Relaxed structures from a DFT study of Co(CH3)Cl adsorbed on Co(0001)

They can include metastable forms and reference structures, such as a clean host or a free molecule. Learned potentials proposed many of the starting structures, and made any amorphous part.

A slab (CClCo65H3, net moment 105.8 μB), relaxed in rev-vdW-DF2 with the first 32 atoms held:
70
Lattice="9.913 0 0 -4.9565 8.5849 0 0 0 22.5" pbc="T T F"
Co 0 1.431 6
Co 2.478 1.431 6
Co 4.957 1.431 6
Co 7.435 1.431 6
Co -1.239 3.577 6
Co 1.239 3.577 6
Co 3.717 3.577 6
Co 6.196 3.577 6
Co -2.478 5.723 6
Co 0 5.723 6
Co 2.478 5.723 6
Co 4.957 5.723 6
Co -3.717 7.87 6
Co -1.239 7.87 6
Co 1.239 7.87 6
Co 3.717 7.87 6
Co 1.239 0.715 8.001
Co 3.717 0.715 8.001
Co 6.196 0.715 8.001
Co 8.674 0.715 8.001
Co 0 2.862 8.001
Co 2.478 2.862 8.001
Co 4.957 2.862 8.001
Co 7.435 2.862 8.001
Co -1.239 5.008 8.001
Co 1.239 5.008 8.001
Co 3.717 5.008 8.001
Co 6.196 5.008 8.001
Co -2.478 7.154 8.001
Co 0 7.154 8.001
Co 2.478 7.154 8.001
Co 4.957 7.154 8.001
Co 0.011 1.432 10.033
Co 4.948 1.422 10.049
Co 7.441 1.432 10.032
Co -1.231 3.578 10.035
Co 1.238 3.582 10.001
Co 6.213 3.582 9.999
Co -2.47 5.729 10.032
Co 0.007 5.729 10.033
Co -3.712 7.865 10.033
Co 1.25 7.864 10.032
Co 3.725 7.868 10.029
Co 2.503 1.423 10.051
Co 3.725 3.59 10.066
Co 2.504 5.707 10.068
Co 4.945 5.705 10.067
Co -1.231 7.886 10.056
Co 1.224 0.708 11.97
Co 6.222 0.709 11.968
Co 8.68 0.715 11.974
Co -0.011 2.857 11.971
Co 2.4 2.863 11.969
Co 5.046 2.865 11.966
Co 7.458 2.858 11.97
Co -1.234 5.007 11.973
Co 1.22 5.006 11.966
Co 6.224 5.007 11.965
Co -2.481 7.148 11.971
Co 0.015 7.146 11.973
Co 2.482 7.16 11.961
Co 4.963 7.158 11.96
Co 3.724 0.707 12.099
Co 3.719 5.003 12.181
Co 3.727 2.946 13.771
H 3.709 5.816 13.913
Cl 3.741 0.843 14.423
C 3.72 4.788 14.392
H 2.808 4.767 15.016
H 4.635 4.785 15.012

A slab (CClCo65H3, net moment 105.8 μB), relaxed in rev-vdW-DF2 with the first 32 atoms held:
70
Lattice="9.913 0 0 -4.9565 8.5849 0 0 0 22.5" pbc="T T F"
Co 0 1.431 6
Co 2.478 1.431 6
Co 4.957 1.431 6
Co 7.435 1.431 6
Co -1.239 3.577 6
Co 1.239 3.577 6
Co 3.717 3.577 6
Co 6.196 3.577 6
Co -2.478 5.723 6
Co 0 5.723 6
Co 2.478 5.723 6
Co 4.957 5.723 6
Co -3.717 7.87 6
Co -1.239 7.87 6
Co 1.239 7.87 6
Co 3.717 7.87 6
Co 1.239 0.715 8.001
Co 3.717 0.715 8.001
Co 6.196 0.715 8.001
Co 8.674 0.715 8.001
Co 0 2.862 8.001
Co 2.478 2.862 8.001
Co 4.957 2.862 8.001
Co 7.435 2.862 8.001
Co -1.239 5.008 8.001
Co 1.239 5.008 8.001
Co 3.717 5.008 8.001
Co 6.196 5.008 8.001
Co -2.478 7.154 8.001
Co 0 7.154 8.001
Co 2.478 7.154 8.001
Co 4.957 7.154 8.001
Co 0.008 1.429 10.034
Co 2.482 1.427 10.029
Co 7.448 1.426 10.029
Co -1.232 3.579 10.03
Co 1.25 3.579 10.031
Co -2.463 5.728 10.003
Co 0.008 5.725 10.036
Co 2.479 5.728 10.005
Co -1.23 7.875 10.033
Co 1.246 7.874 10.034
Co 4.966 1.451 10.065
Co 3.747 3.565 10.056
Co 6.183 3.564 10.055
Co 4.964 5.735 10.062
Co -3.724 7.855 10.056
Co 3.739 7.857 10.056
Co 1.249 0.72 11.964
Co 3.717 0.713 11.965
Co 6.209 0.712 11.967
Co 8.674 0.722 11.966
Co 0.006 2.864 11.974
Co 2.462 2.85 11.965
Co 7.464 2.851 11.965
Co -1.216 5.004 11.972
Co 1.227 5.003 11.972
Co 3.637 4.988 11.969
Co 6.287 4.989 11.967
Co -2.452 7.153 11.966
Co 0.005 7.157 11.974
Co 2.462 7.153 11.966
Co 4.959 7.17 12.097
Co 4.963 2.88 12.189
Co 4.961 4.941 13.775
H 4.973 2.063 13.937
C 4.971 3.096 14.4
Cl 4.958 7.036 14.42
H 4.061 3.116 15.026
H 5.887 3.123 15.018

A slab (CClCo65H3, net moment 105.5 μB), relaxed in rev-vdW-DF2 with the first 32 atoms held:
70
Lattice="9.913 0 0 -4.9565 8.5849 0 0 0 22.5" pbc="T T F"
Co 0 1.431 6
Co 2.478 1.431 6
Co 4.957 1.431 6
Co 7.435 1.431 6
Co -1.239 3.577 6
Co 1.239 3.577 6
Co 3.717 3.577 6
Co 6.196 3.577 6
Co -2.478 5.723 6
Co 0 5.723 6
Co 2.478 5.723 6
Co 4.957 5.723 6
Co -3.717 7.87 6
Co -1.239 7.87 6
Co 1.239 7.87 6
Co 3.717 7.87 6
Co 1.239 0.715 8.001
Co 3.717 0.715 8.001
Co 6.196 0.715 8.001
Co 8.674 0.715 8.001
Co 0 2.862 8.001
Co 2.478 2.862 8.001
Co 4.957 2.862 8.001
Co 7.435 2.862 8.001
Co -1.239 5.008 8.001
Co 1.239 5.008 8.001
Co 3.717 5.008 8.001
Co 6.196 5.008 8.001
Co -2.478 7.154 8.001
Co 0 7.154 8.001
Co 2.478 7.154 8.001
Co 4.957 7.154 8.001
Co 2.487 1.426 10.028
Co 4.969 1.427 10.032
Co 7.446 1.415 10
Co 3.722 3.572 10.03
Co 6.207 3.591 10.048
Co -2.484 5.707 10.048
Co 0.019 5.722 9.999
Co 2.493 5.716 10.033
Co -3.711 7.868 10.031
Co -1.23 7.861 10.032
Co 1.25 7.864 10.034
Co 3.731 7.861 10.033
Co 0.005 1.45 10.067
Co -1.217 3.565 10.066
Co 1.225 3.563 10.067
Co 4.979 5.71 10.057
Co 1.25 0.707 11.96
Co 3.724 0.712 11.973
Co 6.19 0.699 11.969
Co 8.667 0.693 11.965
Co 4.946 2.846 11.966
Co 7.399 2.785 11.966
Co 2.491 2.856 11.96
Co 1.256 5.024 11.964
Co 3.711 5.002 11.97
Co -1.189 5.077 11.965
Co -2.47 7.17 11.967
Co 0.012 7.167 11.969
Co 2.483 7.151 11.974
Co 4.959 7.163 11.971
Co 6.193 5.01 12.1
Co 0.002 2.86 12.182
Co -1.776 3.891 13.766
H 0.707 2.447 13.902
C -0.178 2.97 14.385
Cl 6.323 4.953 14.42
H -0.644 2.191 15.014
H 0.277 3.767 14.999

A slab (CClCo65H3, net moment 105.8 μB), relaxed in rev-vdW-DF2 with the first 32 atoms held:
70
Lattice="9.913 0 0 -4.9565 8.5849 0 0 0 22.5" pbc="T T F"
Co 0 1.431 6
Co 2.478 1.431 6
Co 4.957 1.431 6
Co 7.435 1.431 6
Co -1.239 3.577 6
Co 1.239 3.577 6
Co 3.717 3.577 6
Co 6.196 3.577 6
Co -2.478 5.723 6
Co 0 5.723 6
Co 2.478 5.723 6
Co 4.957 5.723 6
Co -3.717 7.87 6
Co -1.239 7.87 6
Co 1.239 7.87 6
Co 3.717 7.87 6
Co 1.239 0.715 8.001
Co 3.717 0.715 8.001
Co 6.196 0.715 8.001
Co 8.674 0.715 8.001
Co 0 2.862 8.001
Co 2.478 2.862 8.001
Co 4.957 2.862 8.001
Co 7.435 2.862 8.001
Co -1.239 5.008 8.001
Co 1.239 5.008 8.001
Co 3.717 5.008 8.001
Co 6.196 5.008 8.001
Co -2.478 7.154 8.001
Co 0 7.154 8.001
Co 2.478 7.154 8.001
Co 4.957 7.154 8.001
Co 0.011 1.423 10.03
Co 1.239 3.569 10.034
Co 3.714 3.575 10.005
Co -2.473 5.723 10.029
Co 0 5.713 10.033
Co 2.481 5.716 10.036
Co 4.96 5.713 10.03
Co -3.711 7.864 10.034
Co 1.243 7.854 10.003
Co 3.72 7.863 10.03
Co 2.5 1.419 10.056
Co 4.95 1.419 10.062
Co 7.44 1.449 10.054
Co -1.252 3.559 10.065
Co 6.221 3.558 10.055
Co -1.23 7.882 10.056
Co 6.257 0.647 11.967
Co 1.234 0.713 11.967
Co 8.698 0.696 11.965
Co 0.01 2.853 11.967
Co 2.471 2.877 11.967
Co 4.934 2.943 11.968
Co -1.237 5.01 11.965
Co 1.239 5.003 11.974
Co 3.715 5.022 11.972
Co 6.197 5.029 11.965
Co -2.478 7.144 11.964
Co 0.015 7.133 11.967
Co 2.493 7.137 11.972
Co 4.958 7.149 11.974
Co 3.706 0.706 12.097
Co 7.423 2.848 12.189
Co 5.638 1.821 13.774
H -1.781 3.258 13.932
Cl 3.823 0.776 14.42
C 7.237 2.746 14.398
H 7.671 1.945 15.024
H 6.762 3.53 15.015

A slab (CClCo65H3, net moment 105.8 μB), relaxed in rev-vdW-DF2 with the first 32 atoms held:
70
Lattice="9.913 0 0 -4.9565 8.5849 0 0 0 22.5" pbc="T T F"
Co 0 1.431 6
Co 2.478 1.431 6
Co 4.957 1.431 6
Co 7.435 1.431 6
Co -1.239 3.577 6
Co 1.239 3.577 6
Co 3.717 3.577 6
Co 6.196 3.577 6
Co -2.478 5.723 6
Co 0 5.723 6
Co 2.478 5.723 6
Co 4.957 5.723 6
Co -3.717 7.87 6
Co -1.239 7.87 6
Co 1.239 7.87 6
Co 3.717 7.87 6
Co 1.239 0.715 8.001
Co 3.717 0.715 8.001
Co 6.196 0.715 8.001
Co 8.674 0.715 8.001
Co 0 2.862 8.001
Co 2.478 2.862 8.001
Co 4.957 2.862 8.001
Co 7.435 2.862 8.001
Co -1.239 5.008 8.001
Co 1.239 5.008 8.001
Co 3.717 5.008 8.001
Co 6.196 5.008 8.001
Co -2.478 7.154 8.001
Co 0 7.154 8.001
Co 2.478 7.154 8.001
Co 4.957 7.154 8.001
Co 0.017 1.436 10
Co 2.486 1.432 10.035
Co 4.955 1.436 10.001
Co 1.247 3.583 10.032
Co 3.725 3.583 10.033
Co -2.471 5.722 10.029
Co 0.005 5.719 10.033
Co 4.967 5.718 10.032
Co -3.711 7.871 10.032
Co -1.228 7.871 10.033
Co 3.709 7.861 10.049
Co 7.442 1.444 10.066
Co -1.251 3.559 10.067
Co 6.221 3.56 10.067
Co 2.487 5.739 10.057
Co 1.264 7.861 10.05
Co 1.262 0.712 11.97
Co 3.705 0.711 11.971
Co 6.116 0.717 11.968
Co 8.763 0.719 11.967
Co 0.028 2.86 11.965
Co 2.483 2.861 11.973
Co 4.937 2.86 11.966
Co -1.233 5.012 11.96
Co 1.236 5.001 11.971
Co 3.732 5 11.973
Co 6.198 5.014 11.961
Co -0.015 7.147 11.97
Co 4.982 7.147 11.968
Co -2.473 7.154 11.974
Co 2.484 7.145 12.1
Co 7.436 2.857 12.181
Co 7.441 0.802 13.771
H 7.422 3.673 13.908
C 7.433 2.646 14.39
Cl 2.493 7.285 14.424
H 6.522 2.627 15.013
H 8.347 2.645 15.01
